Relaxed point defects in ZnBe2Se3 (Cc)

Each is one defect in a periodic cell, named by the atoms that it adds and removes. Nearby atoms may have rearranged, and its site needn't be the most stable one. Unless it was free, the lattice is the bulk crystal's, which may come from another functional.

Ru in place of one Zn atom (Be16RuSe24Zn7, atomic moments summing to 1.7 μB), relaxed in r2SCAN:
48
Lattice="-5.3859 5.6612 6.1481 -5.3859 -5.6612 6.1481 7.6481 5.6612 6.1447" pbc="T T T"
Se 0.134 1.09 2.343
Zn -1.033 -0.959 3.026
Se -4.429 0.916 5.325
Se -0.96 2.946 5.319
Se -4.225 -2.639 5.395
Se -0.981 -1.07 5.457
Se -4.239 4.513 5.531
Se 2.249 4.572 5.488
Zn -2.133 0.968 6.117
Be 4.368 4.712 6.147
Be -5.4 -0.921 6.166
Be -5.385 2.745 6.164
Be 1.139 2.77 6.156
Be -2.121 4.691 6.158
Se -2.016 -2.957 8.418
Se -5.479 -0.913 8.413
Se -5.297 2.681 8.423
Se 1.227 2.686 8.423
Se -2.203 4.722 8.408
Se 4.301 4.737 8.406
Se -2.059 1.076 8.537
Se 1.208 6.741 8.552
Be -6.433 -2.778 9.201
Zn -3.18 -0.972 9.22
Be -6.462 0.946 9.246
Be 0.05 0.94 9.218
Be -3.185 2.87 9.231
Zn 0.09 4.684 9.219
Be -3.148 6.604 9.216
Be 3.323 6.604 9.224
Be 3.329 2.883 9.252
Se -6.561 0.919 11.489
Se -0.082 0.92 11.467
Se -3.114 2.972 11.49
Se -3.277 6.583 11.471
Se 0.159 8.631 11.496
Se 0.134 4.58 11.636
Ru 2.291 0.964 12.244
Zn -4.26 0.974 12.278
Be -7.499 2.796 12.31
Be -1.005 2.783 12.297
Be -4.258 4.72 12.299
Zn -0.983 6.638 12.295
Se -0.901 2.691 14.564
Se -4.343 4.737 14.556
Se -0.935 6.742 14.724
Be -5.302 2.878 15.384
Zn -2.055 4.684 15.394

Ru in place of one Zn atom (Be16RuSe24Zn7, charge +2), loosely relaxed in r2SCAN:
48
Lattice="-5.3859 5.6612 6.1481 -5.3859 -5.6612 6.1481 7.6481 5.6612 6.1447" pbc="T T T"
Se 0.071 1.069 2.425
Zn -1.092 -1.065 3.071
Se -4.409 0.923 5.337
Se -0.998 2.98 5.332
Se -4.26 -2.766 5.365
Se -1.016 -1.087 5.476
Se 2.273 4.588 5.477
Se -4.284 4.667 5.497
Be 1.14 2.792 6.14
Ru -5.432 -4.681 6.208
Zn -2.116 0.976 6.152
Be 4.368 4.641 6.194
Be -2.072 4.775 6.168
Se -2.022 -2.97 8.416
Se -5.461 -0.924 8.407
Se -5.265 2.684 8.415
Se 1.225 2.692 8.394
Se -2.194 4.721 8.396
Se 4.277 4.725 8.441
Se -2.034 1.071 8.58
Se 1.204 6.742 8.556
Be 0.098 0.937 9.136
Be -6.49 -2.703 9.237
Zn -3.163 -0.982 9.213
Be -6.434 0.944 9.207
Be 3.313 2.823 9.157
Be -3.158 2.873 9.236
Zn 0.102 4.687 9.208
Be -3.095 6.583 9.216
Be 3.302 6.603 9.241
Se -6.508 0.927 11.456
Se -0.018 0.921 11.484
Se -3.088 2.967 11.489
Se -3.32 6.584 11.451
Se 0.162 8.629 11.492
Se 0.13 4.593 11.63
Zn -4.22 0.976 12.29
Be -7.441 2.732 12.333
Be -1.008 2.854 12.344
Be -4.258 4.707 12.287
Be 2.216 4.761 12.324
Zn -1.008 6.641 12.252
Be 2.232 8.404 12.325
Se -4.348 4.722 14.539
Se -0.921 2.7 14.597
Se -0.907 6.736 14.675
Zn -2.062 4.72 15.295
Be -5.303 2.869 15.377

Ru in place of one Zn atom (Be16RuSe24Zn7, charge -2, atomic moments summing to 1.6 μB), relaxed in r2SCAN:
48
Lattice="-5.3859 5.6612 6.1481 -5.3859 -5.6612 6.1481 7.6481 5.6612 6.1447" pbc="T T T"
Se 0.084 1.1 2.323
Zn -1.011 -0.892 3.03
Be -1.031 2.819 3.068
Se -4.196 -2.553 5.315
Se -4.441 0.916 5.335
Se -0.947 2.952 5.353
Se -0.972 -1.086 5.485
Se -4.224 4.445 5.513
Se 2.258 4.581 5.485
Ru -5.175 -4.683 5.963
Be -5.385 -0.965 6.147
Zn -2.136 0.961 6.107
Be 4.417 4.782 6.119
Be -2.172 -2.863 6.154
Be -5.367 2.766 6.163
Be 1.136 2.778 6.17
Be -2.165 4.668 6.165
Se -2.046 -2.98 8.429
Se -5.498 -0.928 8.413
Se -5.314 2.686 8.44
Se 1.225 2.686 8.427
Se -2.241 4.738 8.426
Se 4.316 4.757 8.371
Se -2.072 1.076 8.54
Se 1.196 6.737 8.558
Zn -3.202 -0.979 9.21
Be -6.474 0.94 9.246
Be -3.204 2.869 9.237
Zn 0.061 4.675 9.216
Be -3.269 6.612 9.236
Be 3.335 6.606 9.222
Be 0.046 0.946 9.286
Be 3.341 2.913 9.266
Se -6.585 0.911 11.498
Se 0.018 0.924 11.48
Se -3.111 2.959 11.5
Se -3.272 6.583 11.504
Se 0.161 8.639 11.486
Se 0.136 4.571 11.632
Zn -4.286 0.968 12.276
Be -0.954 2.719 12.283
Be -4.263 4.715 12.316
Zn -0.97 6.637 12.296
Se -0.896 2.684 14.548
Se -4.344 4.746 14.565
Se -0.946 6.74 14.723
Be -5.319 2.887 15.379
Zn -2.058 4.678 15.446

Ru in place of one Zn atom (Be16RuSe24Zn7, charge -4), loosely relaxed in r2SCAN:
48
Lattice="-5.3859 5.6612 6.1481 -5.3859 -5.6612 6.1481 7.6481 5.6612 6.1447" pbc="T T T"
Se 0.064 1.095 2.529
Zn -1.062 -0.907 3.174
Be -1.027 2.874 3.239
Se -4.103 -2.335 4.985
Se -4.422 1.109 5.268
Se -0.977 3.01 5.449
Se 2.222 4.659 5.463
Se -1.009 -1.028 5.554
Se -4.312 4.795 5.55
Be 4.403 4.801 6.043
Zn -2.179 0.978 6.061
Be 1.129 2.842 6.146
Be -5.327 2.923 6.086
Be -2.202 4.742 6.158
Ru -5.283 -4.161 6.294
Be -3.076 -3.574 6.419
Be -5.607 -1.899 6.418
Se 4.333 4.836 8.259
Se -5.355 2.731 8.396
Se 1.201 2.721 8.368
Se -2.244 4.761 8.435
Se -2.091 -2.992 8.46
Se -5.518 -0.918 8.491
Se -2.115 1.11 8.519
Se 1.2 6.762 8.53
Be 3.337 2.967 9.055
Zn -3.209 -0.966 9.18
Be 0.028 0.949 9.175
Zn 0.075 4.695 9.245
Be 3.368 6.691 9.223
Be -6.504 0.971 9.252
Be -3.274 2.904 9.26
Be -3.247 6.623 9.316
Se 0.026 0.846 11.333
Se -3.187 3.02 11.44
Se 0.148 8.647 11.446
Se -6.665 0.95 11.514
Se -3.252 6.634 11.542
Se 0.112 4.553 11.623
Zn -4.34 1.1 12.234
Be -4.313 4.743 12.228
Zn -0.918 6.609 12.259
Be 0.318 2.508 12.649
Se -4.329 4.738 14.519
Se -0.808 2.735 14.607
Se -0.947 6.764 14.662
Be -5.333 2.894 15.341
Zn -2.039 4.698 15.449

Ru in place of one Zn atom (Be16RuSe24Zn7, charge -3, atomic moments summing to 0.9 μB), relaxed in r2SCAN:
48
Lattice="-5.3859 5.6612 6.1481 -5.3859 -5.6612 6.1481 7.6481 5.6612 6.1447" pbc="T T T"
Se 0.109 1.156 2.487
Zn -1.028 -0.886 3.125
Be -1.021 2.891 3.264
Se -4.075 -2.302 5.088
Se -4.427 1.089 5.279
Se -1.002 -1.011 5.505
Se -0.968 3.012 5.464
Se 2.217 4.653 5.475
Se -4.31 4.778 5.533
Zn -2.179 0.976 6.061
Be 4.373 4.757 6.083
Ru -5.303 -4.17 6.21
Be 1.141 2.831 6.158
Be -2.197 4.732 6.167
Be -2.997 -3.626 6.399
Se 4.324 4.821 8.312
Se -2.089 -2.988 8.43
Se -5.349 2.74 8.372
Se 1.21 2.715 8.394
Se -2.253 4.761 8.44
Se -5.52 -0.922 8.487
Se -2.103 1.101 8.517
Se 1.206 6.755 8.523
Be 3.335 2.96 9.12
Zn -3.204 -0.963 9.184
Be 0.031 0.935 9.175
Be -6.498 0.987 9.238
Zn 0.07 4.696 9.231
Be 3.363 6.696 9.24
Be -3.27 2.894 9.262
Be -3.214 6.636 9.328
Se -0.025 0.833 11.36
Se -3.178 3.027 11.439
Se 0.145 8.647 11.445
Se -6.66 0.933 11.502
Se -3.242 6.627 11.544
Se 0.093 4.559 11.621
Zn -4.33 1.108 12.232
Be -4.317 4.742 12.21
Be 2.314 8.562 12.216
Zn -0.93 6.629 12.28
Be 0.243 2.531 12.623
Be 1.977 3.812 12.562
Se -4.346 4.732 14.508
Se -0.796 2.735 14.616
Se -0.947 6.771 14.686
Be -5.329 2.88 15.331
Zn -2.058 4.697 15.409

Ru in place of one Zn atom (Be16RuSe24Zn7, charge -1, atomic moments summing to 2.5 μB), relaxed in r2SCAN:
48
Lattice="-5.3859 5.6612 6.1481 -5.3859 -5.6612 6.1481 7.6481 5.6612 6.1447" pbc="T T T"
Se 0.09 1.095 2.46
Zn -1.038 -0.937 3.056
Se -4.194 -2.638 5.324
Se -4.431 0.917 5.318
Se -0.956 2.966 5.363
Se -0.976 -1.08 5.49
Se -4.215 4.517 5.48
Se 2.248 4.567 5.481
Be -5.368 -0.962 6.137
Zn -2.133 0.97 6.109
Be -5.353 2.78 6.142
Be 4.379 4.742 6.124
Be 1.139 2.771 6.176
Be -2.141 4.695 6.159
Se -2.036 -2.975 8.422
Se -5.484 -0.929 8.404
Se -5.303 2.695 8.417
Se 1.228 2.685 8.432
Se -2.228 4.739 8.418
Se 4.309 4.743 8.376
Se -2.077 1.08 8.53
Se 1.202 6.74 8.548
Be -6.433 -2.801 9.245
Zn -3.19 -0.98 9.207
Be -6.455 0.943 9.231
Be 0.038 0.94 9.235
Be -3.198 2.877 9.228
Be 3.352 2.897 9.249
Zn 0.074 4.679 9.21
Be 3.33 6.601 9.213
Be -3.208 6.61 9.257
Se -0.085 0.921 11.442
Se -6.56 0.921 11.485
Se -3.116 2.976 11.493
Se -3.255 6.586 11.51
Se 0.169 8.638 11.487
Se 0.148 4.566 11.626
Zn -4.262 0.972 12.269
Ru 2.28 0.968 12.269
Be -7.523 2.797 12.298
Be -0.991 2.753 12.281
Be -4.257 4.725 12.315
Zn -0.954 6.632 12.291
Se -0.891 2.676 14.543
Se -4.339 4.737 14.564
Se -0.925 6.739 14.714
Be -5.313 2.881 15.379
Zn -2.036 4.666 15.387

Ru in place of one Zn atom (Be16RuSe24Zn7, charge +1, atomic moments summing to 0.8 μB), relaxed in r2SCAN:
48
Lattice="-5.3859 5.6612 6.1481 -5.3859 -5.6612 6.1481 7.6481 5.6612 6.1447" pbc="T T T"
Se 0.078 1.081 2.34
Zn -1.044 -1.007 3.046
Se -4.406 0.915 5.342
Se -0.971 2.962 5.321
Se -4.281 -2.635 5.382
Se -0.99 -1.092 5.465
Se -4.29 4.503 5.517
Se 2.288 4.594 5.485
Ru -5.301 -4.705 6.109
Zn -2.103 0.965 6.144
Be 1.15 2.793 6.147
Be -5.41 2.705 6.182
Be -2.115 4.707 6.165
Be 4.406 4.684 6.174
Se -2.027 -2.965 8.419
Se -5.474 -0.906 8.421
Se -5.282 2.667 8.431
Se 1.228 2.702 8.407
Se -2.212 4.719 8.402
Se 4.304 4.737 8.419
Se -2.022 1.071 8.576
Se 1.208 6.74 8.56
Be -6.455 -2.745 9.21
Zn -3.173 -0.973 9.22
Be -6.465 0.944 9.245
Be 0.107 0.941 9.19
Be -3.167 2.862 9.24
Be 3.316 2.877 9.211
Zn 0.082 4.694 9.218
Be -3.148 6.594 9.201
Be 3.318 6.602 9.237
Se -3.316 6.584 11.45
Se -6.561 0.919 11.49
Se 0.056 0.928 11.506
Se -3.08 2.952 11.495
Se 0.154 8.608 11.501
Se 0.13 4.6 11.636
Zn -4.251 0.972 12.29
Be -7.491 2.776 12.326
Be -0.974 2.816 12.327
Be -4.248 4.702 12.295
Be 2.226 4.777 12.329
Zn -1.029 6.633 12.286
Se -4.345 4.724 14.547
Se -0.905 2.691 14.58
Se -0.942 6.74 14.719
Be -5.307 2.868 15.385
Zn -2.065 4.687 15.356

Ru in place of one Zn atom (Be16RuSe24Zn7, charge +2), relaxed in HSE06:
48
Lattice="-5.3859 5.6612 6.1481 -5.3859 -5.6612 6.1481 7.6481 5.6612 6.1447" pbc="T T T"
Se 0.073 1.08 2.399
Zn -1.087 -1.076 3.067
Se -4.427 0.922 5.343
Se -0.998 2.988 5.32
Se -4.268 -2.778 5.367
Se -1.014 -1.101 5.48
Se 2.286 4.58 5.484
Se -4.289 4.68 5.515
Be 1.138 2.794 6.131
Ru -5.422 -4.679 6.206
Zn -2.121 0.978 6.156
Be 4.374 4.642 6.201
Be -2.077 4.773 6.167
Se -2.014 -2.985 8.415
Se -5.472 -0.916 8.404
Se -5.253 2.665 8.409
Se 1.227 2.679 8.384
Se -2.206 4.724 8.39
Se 4.268 4.724 8.443
Se -2.017 1.082 8.593
Se 1.21 6.753 8.566
Be 0.106 0.937 9.15
Be -6.488 -2.701 9.227
Zn -3.164 -0.982 9.21
Be -6.44 0.947 9.213
Be 3.307 2.824 9.157
Be -3.152 2.875 9.235
Zn 0.099 4.688 9.2
Be -3.101 6.582 9.211
Be 3.298 6.602 9.249
Se -3.337 6.583 11.442
Se -6.518 0.926 11.458
Se 0.007 0.924 11.504
Se -3.076 2.974 11.484
Se 0.165 8.637 11.49
Se 0.138 4.58 11.629
Zn -1.013 6.639 12.244
Zn -4.218 0.981 12.295
Be -7.444 2.728 12.336
Be -1.003 2.852 12.349
Be -4.261 4.701 12.282
Be 2.214 4.753 12.327
Be 2.23 8.411 12.325
Se -4.363 4.726 14.53
Se -0.919 2.69 14.6
Se -0.903 6.751 14.676
Zn -2.069 4.729 15.293
Be -5.3 2.874 15.378

Ru in place of one Zn atom (Be16RuSe24Zn7, charge +1, atomic moments summing to 0.8 μB), relaxed in HSE06:
48
Lattice="-5.3859 5.6612 6.1481 -5.3859 -5.6612 6.1481 7.6481 5.6612 6.1447" pbc="T T T"
Se 0.08 1.094 2.326
Zn -1.05 -1.016 3.041
Se -4.411 0.915 5.339
Se -0.967 2.972 5.313
Se -4.284 -2.622 5.384
Se -0.988 -1.101 5.469
Se -4.296 4.49 5.529
Se 2.298 4.586 5.49
Ru -5.28 -4.703 6.098
Be 1.15 2.793 6.142
Zn -2.101 0.971 6.155
Be -5.414 2.698 6.186
Be -2.123 4.706 6.161
Be 4.409 4.683 6.181
Se -2.022 -2.977 8.415
Se -5.485 -0.903 8.417
Se -5.274 2.652 8.431
Se 1.232 2.689 8.4
Se -2.22 4.717 8.396
Se 4.289 4.737 8.421
Se -2.01 1.084 8.595
Se 1.211 6.752 8.568
Be -6.455 -2.742 9.205
Zn -3.172 -0.974 9.215
Be -6.468 0.945 9.247
Be 0.114 0.939 9.199
Be -3.165 2.866 9.243
Be 3.312 2.877 9.214
Zn 0.085 4.69 9.214
Be -3.153 6.591 9.194
Be 3.314 6.603 9.238
Se -3.332 6.583 11.439
Se -6.572 0.918 11.487
Se 0.072 0.927 11.517
Se -3.07 2.96 11.494
Se 0.159 8.618 11.498
Se 0.132 4.593 11.644
Zn -4.252 0.975 12.291
Be -7.493 2.774 12.326
Be -0.968 2.811 12.331
Be -4.251 4.7 12.291
Be 2.219 4.782 12.332
Zn -1.031 6.64 12.285
Se -4.356 4.724 14.54
Se -0.903 2.682 14.581
Se -0.935 6.753 14.724
Be -5.307 2.872 15.386
Zn -2.065 4.687 15.351

Ru in place of one Zn atom (Be16RuSe24Zn7, atomic moments summing to 1.7 μB), loosely relaxed in HSE06:
48
Lattice="-5.3859 5.6612 6.1481 -5.3859 -5.6612 6.1481 7.6481 5.6612 6.1447" pbc="T T T"
Se 0.137 1.102 2.321
Zn -1.027 -0.962 3.023
Se -4.434 0.913 5.325
Se -0.95 2.961 5.309
Se -4.223 -2.633 5.397
Se -0.983 -1.079 5.462
Se -4.245 4.511 5.549
Se 2.255 4.567 5.49
Zn -2.127 0.976 6.123
Be -5.385 2.74 6.163
Be 1.143 2.77 6.153
Be -2.127 4.686 6.158
Be 4.365 4.71 6.156
Se -2.005 -2.977 8.413
Se -5.49 -0.903 8.409
Se -5.288 2.663 8.419
Se 1.234 2.669 8.418
Se -2.208 4.732 8.404
Se 4.293 4.744 8.414
Se -2.06 1.088 8.552
Se 1.204 6.751 8.561
Be -6.424 -2.775 9.193
Zn -3.18 -0.982 9.211
Be 0.045 0.942 9.227
Be -3.183 2.882 9.228
Zn 0.092 4.677 9.221
Be -3.16 6.606 9.216
Be 3.313 6.607 9.226
Be -6.47 0.949 9.251
Be 3.33 2.887 9.255
Se -6.569 0.913 11.492
Se -0.083 0.912 11.474
Se -3.1 2.984 11.482
Se -3.296 6.577 11.467
Se 0.165 8.645 11.49
Se 0.135 4.572 11.648
Ru 2.296 0.972 12.226
Zn -4.255 0.981 12.279
Be -7.498 2.791 12.309
Be -0.999 2.775 12.298
Be -4.264 4.713 12.298
Be 2.244 4.739 12.311
Zn -0.989 6.644 12.293
Se -0.89 2.671 14.562
Se -4.348 4.747 14.553
Se -0.937 6.748 14.731
Be -5.298 2.888 15.381
Zn -2.05 4.669 15.397

Ru in place of one Zn atom (Be16RuSe24Zn7, charge -1, atomic moments summing to 2.5 μB), relaxed in HSE06:
48
Lattice="-5.3859 5.6612 6.1481 -5.3859 -5.6612 6.1481 7.6481 5.6612 6.1447" pbc="T T T"
Se 0.092 1.103 2.461
Zn -1.039 -0.948 3.047
Se -4.188 -2.63 5.321
Se -4.433 0.911 5.315
Se -0.948 2.982 5.356
Se -0.98 -1.086 5.493
Se -4.216 4.511 5.491
Se 2.252 4.565 5.49
Ru -5.366 -4.687 6.125
Be -5.374 -0.963 6.134
Zn -2.129 0.98 6.112
Be -5.351 2.773 6.138
Be 4.375 4.737 6.134
Be 1.145 2.767 6.166
Be -2.148 4.692 6.163
Se -2.025 -2.983 8.415
Se -5.493 -0.923 8.398
Se -5.294 2.677 8.41
Se 1.235 2.674 8.418
Se -2.238 4.747 8.418
Se 4.294 4.746 8.385
Se -2.071 1.087 8.543
Se 1.201 6.744 8.554
Be -6.425 -2.796 9.241
Zn -3.191 -0.984 9.207
Be -6.458 0.944 9.234
Be 0.038 0.947 9.243
Be -3.195 2.883 9.223
Be 3.351 2.896 9.249
Zn 0.071 4.671 9.214
Be 3.323 6.607 9.212
Be -3.212 6.617 9.257
Se -0.088 0.909 11.448
Se -6.563 0.912 11.484
Se -3.1 2.989 11.482
Se -3.27 6.573 11.507
Se 0.176 8.654 11.479
Se 0.143 4.561 11.641
Zn -4.256 0.982 12.27
Be -0.985 2.744 12.284
Be -7.519 2.79 12.292
Be -4.265 4.714 12.315
Zn -0.956 6.644 12.293
Se -0.883 2.669 14.545
Se -4.354 4.745 14.56
Se -0.92 6.746 14.719
Be -5.308 2.885 15.375
Zn -2.04 4.665 15.39

Ru in place of one Zn atom (Be16RuSe24Zn7, charge -2, atomic moments summing to 1.6 μB), relaxed in HSE06:
48
Lattice="-5.3859 5.6612 6.1481 -5.3859 -5.6612 6.1481 7.6481 5.6612 6.1447" pbc="T T T"
Se 0.092 1.115 2.326
Zn -1.014 -0.889 3.018
Be -1.029 2.825 3.068
Se -4.2 -2.561 5.318
Se -4.443 0.912 5.33
Se -0.943 2.962 5.351
Se -0.97 -1.096 5.486
Se -4.229 4.451 5.525
Se 2.266 4.57 5.492
Ru -5.188 -4.683 5.98
Be -2.173 -2.866 6.146
Be -5.385 -0.97 6.146
Zn -2.133 0.965 6.114
Be 4.417 4.782 6.122
Be -5.365 2.762 6.16
Be 1.137 2.776 6.173
Be -2.169 4.67 6.16
Se -2.038 -2.986 8.419
Se -5.504 -0.927 8.408
Se -5.309 2.677 8.435
Se 1.229 2.675 8.427
Se -2.249 4.735 8.418
Se 4.301 4.753 8.373
Se -2.065 1.09 8.555
Se 1.198 6.747 8.563
Zn -3.198 -0.981 9.209
Be -6.473 0.939 9.243
Be -3.206 2.875 9.237
Zn 0.061 4.67 9.217
Be -3.264 6.613 9.23
Be 3.33 6.606 9.222
Be 0.047 0.942 9.29
Be 3.342 2.91 9.271
Se -6.588 0.912 11.492
Se 0.016 0.923 11.482
Se -3.101 2.971 11.497
Se -3.29 6.584 11.493
Se 0.167 8.648 11.484
Se 0.14 4.56 11.641
Zn -4.277 0.972 12.271
Be -0.952 2.715 12.288
Be -4.266 4.715 12.313
Zn -0.974 6.641 12.291
Se -0.893 2.675 14.552
Se -4.355 4.741 14.56
Se -0.936 6.751 14.725
Be -5.32 2.888 15.381
Zn -2.058 4.679 15.448

Ru in place of one Zn atom (Be16RuSe24Zn7, charge -3, atomic moments summing to 0.9 μB), relaxed in HSE06:
48
Lattice="-5.3859 5.6612 6.1481 -5.3859 -5.6612 6.1481 7.6481 5.6612 6.1447" pbc="T T T"
Se 0.114 1.172 2.478
Zn -1.023 -0.886 3.12
Be -1.018 2.89 3.262
Se -4.081 -2.309 5.095
Se -4.432 1.099 5.275
Se -1.005 -1.027 5.509
Se -0.962 3.014 5.46
Se 2.227 4.647 5.486
Se -4.304 4.79 5.547
Zn -2.174 0.974 6.072
Be 4.378 4.76 6.087
Ru -5.304 -4.182 6.204
Be 1.142 2.834 6.161
Be -2.193 4.732 6.164
Se 4.314 4.818 8.314
Se -2.091 -2.999 8.424
Se -5.347 2.726 8.362
Se 1.219 2.706 8.391
Se -2.263 4.762 8.432
Se -5.531 -0.93 8.486
Se -2.095 1.115 8.535
Se 1.214 6.768 8.529
Be 3.335 2.96 9.126
Zn -3.204 -0.963 9.19
Be 0.037 0.938 9.184
Be -6.502 0.982 9.231
Zn 0.069 4.693 9.225
Be 3.364 6.698 9.239
Be -3.276 2.9 9.256
Be -3.22 6.635 9.322
Se -0.008 0.831 11.368
Se -3.179 3.044 11.427
Se 0.143 8.657 11.438
Se -6.667 0.931 11.494
Se -3.258 6.632 11.535
Se 0.094 4.54 11.628
Zn -4.326 1.116 12.231
Be -4.323 4.747 12.208
Be 2.31 8.575 12.21
Zn -0.927 6.628 12.28
Be -8.382 2.028 12.541
Be 0.246 2.526 12.633
Be 1.973 3.804 12.565
Se -4.361 4.734 14.503
Se -0.786 2.724 14.62
Se -0.947 6.779 14.691
Be -5.334 2.882 15.328
Zn -2.059 4.694 15.418

Ru in place of one Zn atom (Be16RuSe24Zn7, charge -4), relaxed in HSE06:
48
Lattice="-5.3859 5.6612 6.1481 -5.3859 -5.6612 6.1481 7.6481 5.6612 6.1447" pbc="T T T"
Se 0.072 1.11 2.496
Zn -1.05 -0.912 3.169
Be -1.02 2.866 3.236
Se -4.109 -2.346 4.987
Se -4.432 1.101 5.269
Se -0.972 3.018 5.445
Se 2.238 4.656 5.482
Se -1.028 -1.054 5.565
Se -4.32 4.822 5.567
Zn -2.175 0.979 6.069
Be 1.132 2.843 6.144
Be -5.317 2.932 6.071
Be 4.414 4.803 6.053
Be -2.208 4.744 6.155
Ru -5.282 -4.163 6.281
Be -3.086 -3.585 6.421
Be -5.608 -1.912 6.425
Se 4.327 4.832 8.27
Se -5.355 2.713 8.375
Se 1.204 2.704 8.363
Se -2.255 4.764 8.428
Se -2.088 -3.003 8.456
Se -5.523 -0.929 8.496
Se -2.107 1.128 8.534
Se 1.209 6.779 8.532
Be 3.331 2.967 9.058
Zn -3.203 -0.965 9.189
Be 0.032 0.944 9.187
Zn 0.077 4.691 9.24
Be 3.369 6.697 9.227
Be -6.501 0.965 9.25
Be -3.283 2.914 9.254
Be -3.256 6.625 9.31
Se 0.056 0.838 11.344
Se -3.185 3.042 11.428
Se 0.158 8.658 11.444
Se -6.682 0.95 11.509
Se -3.267 6.632 11.535
Se 0.118 4.536 11.629
Zn -4.345 1.111 12.226
Be -4.332 4.745 12.218
Zn -0.917 6.61 12.262
Be 0.325 2.501 12.661
Se -4.345 4.739 14.505
Se -0.8 2.732 14.612
Se -0.939 6.777 14.672
Be -5.335 2.898 15.343
Zn -2.049 4.71 15.453
